Relaxed surfaces of ZrTi2N (P63/mmc)

Miller indices refer to the conventional cell with roughly a = 3.1 Å, c = 14.7 Å. A slab's termination, or an adsorbate's site, needn't be the most stable one. Unless it was free, the lattice is the bulk crystal's, which may come from another functional.

A (0001) slab (2 N, 4 Ti and 2 Zr atoms), relaxed in r2SCAN with the first 3 atoms held:
8
Lattice="3.0274 0 0 -1.5137 2.6218 0 0 0 27.4889" pbc="T T F"
N 0 0 11.28
Ti 1.514 0.874 12.429
Zr 0 1.748 15.06
Zr 1.514 0.874 7.551
Ti 0 1.748 10.117
Ti 1.514 0.874 17.713
N 0 0 18.869
Ti 0 1.748 19.972

A (10-13) slab (20 N, 40 Ti and 20 Zr atoms), relaxed in r2SCAN:
80
Lattice="6.0549 0 0 1.5137 17.0433 0 0 0 26.6296" pbc="T T F"
N 6.018 0.039 7.814
Zr 1.3 3.899 8.52
Zr 4.259 3.893 8.536
Ti 1.465 15.315 8.597
N 1.396 7.974 8.676
N 4.428 7.975 8.675
Ti 2.901 9.325 8.696
Ti 5.932 9.316 8.678
Zr 1.649 12.315 8.695
Zr 4.67 12.346 8.715
Ti 4.501 15.238 8.662
Ti 1.422 0.66 8.874
Ti 4.529 0.657 8.855
Ti 2.933 6.58 9.017
Ti 5.961 6.567 9.018
N 2.976 15.869 9.872
N 6.025 15.87 9.874
Zr 5.803 2.597 10.712
Zr 2.78 2.616 10.772
Ti 2.996 13.995 10.828
Ti 6.022 13.993 10.828
Ti 1.423 8.172 10.857
Ti 4.455 8.173 10.856
Zr 6.271 11.015 10.938
N 2.964 6.722 11.05
N 5.99 6.713 11.047
Zr 3.247 11.016 10.967
Ti 1.469 5.284 11.216
Ti 4.486 5.288 11.218
Ti 1.474 16.462 11.187
Ti 4.505 16.469 11.164
N 1.504 14.629 12.175
N 4.532 14.637 12.169
Ti 3.015 6.913 13.103
Ti 6.043 6.913 13.099
Zr 1.223 1.325 13.166
Zr 4.216 1.309 13.18
Ti 1.507 12.794 13.153
Ti 4.536 12.797 13.152
N 1.514 5.497 13.315
N 4.541 5.497 13.315
Zr 4.866 9.685 13.45
Ti 3.039 4.081 13.531
Ti 6.068 4.08 13.527
Zr 1.805 9.668 13.464
Ti 3.034 15.243 13.477
Ti 6.06 15.239 13.478
N 3.037 13.408 14.455
N 6.064 13.4 14.461
Ti 1.558 5.709 15.414
Ti 4.596 5.706 15.411
Ti 3.067 11.575 15.442
Ti 6.091 11.568 15.466
N 3.092 4.281 15.583
N 6.118 4.271 15.58
Zr 4.325 17.022 15.692
Zr 7.349 17.02 15.663
Ti 1.605 2.822 15.772
Ti 4.628 2.821 15.773
Ti 1.546 14.042 15.801
Ti 4.574 14.043 15.802
Zr 3.279 8.396 15.918
Zr 6.302 8.377 15.858
N 1.565 12.168 16.757
N 4.571 12.167 16.756
Ti 3.121 4.426 17.612
Ti 6.149 4.413 17.612
Ti 1.606 10.333 17.755
Ti 4.554 10.336 17.775
Ti 6.181 1.669 17.934
Zr 2.892 15.722 17.934
Zr 5.926 15.69 17.915
Ti 3.151 1.677 17.952
N 1.632 3.019 17.954
N 4.654 3.019 17.955
Ti 3.076 12.722 18.032
Ti 6.095 12.798 17.967
Zr 1.727 7.094 18.109
Zr 4.824 7.1 18.093
N 3.065 10.955 18.816
